Relaxed point defects in K2CdTe2 (Ibam)

Each is one defect in a periodic cell, named by the atoms that it adds and removes. Nearby atoms may have rearranged, and its site needn't be the most stable one. Unless it was free, the lattice is the bulk crystal's, which may come from another functional.

One Te vacancy (Cd12K24Te23), relaxed in r2SCAN+rVV10:
59
Lattice="-11.1254 7.0886 3.5577 11.1254 7.0886 -3.5577 0 14.1773 -14.2307" pbc="T T T"
K 8.89 19.337 -14.387
K 5.118 16.159 -14.231
K 1.289 19.193 -14.213
Te 5.277 19.629 -14.224
Te 2.045 22.727 -14.204
K 2.26 26.134 -14.229
Cd 0.272 14.453 -12.841
Cd -3.716 21.216 -12.44
Cd 3.725 21.242 -12.444
Te 1.583 12.701 -10.828
Te -1.386 15.845 -10.827
Te 5.871 15.805 -10.679
K -4.967 16.153 -10.677
K -1.331 19.305 -10.653
Te 2.167 19.646 -10.662
Te -5.341 19.674 -10.655
Te -2.182 22.865 -10.669
K 1.351 23.316 -10.681
K 2.402 16.19 -10.516
Cd 0.018 14.195 -8.978
Cd 7.407 14.18 -8.892
Cd -3.722 21.245 -8.89
Te 2.14 8.701 -7.13
K -1.379 9.105 -7.116
K 6.153 9.079 -7.104
K -4.978 12.204 -7.103
K 2.332 12.213 -7.11
Te -1.478 12.618 -7.115
Te 5.841 12.573 -7.124
Te -5.828 15.779 -7.135
Te 1.544 15.778 -7.111
K -2.279 16.181 -7.11
K 5.09 16.201 -7.106
K -6.081 19.272 -7.106
K 1.35 19.278 -7.123
Te -2.16 19.658 -7.112
Cd 3.692 7.091 -5.342
Cd -7.396 14.195 -5.34
Cd 0.011 14.195 -5.248
K -1.352 5.126 -3.567
Te 2.144 5.459 -3.558
Te -2.175 8.701 -3.552
K 8.591 8.94 -3.554
K 5.026 12.201 -3.558
Te -5.829 12.609 -3.553
Te 5.156 8.727 -3.524
K 1.357 9.143 -3.537
K -2.234 12.256 -3.388
Te 1.57 12.699 -3.395
Te -1.389 15.844 -3.395
Cd 3.684 7.047 -1.754
Cd -3.712 7.063 -1.776
Cd 0.268 14.453 -1.382
K -8.734 9.095 -0.147
Te -2.207 5.401 0.006
Te -5.267 8.67 0.015
K -1.435 9.094 0.011
K -5.058 12.168 -0.001
Te -1.623 12.516 0.008
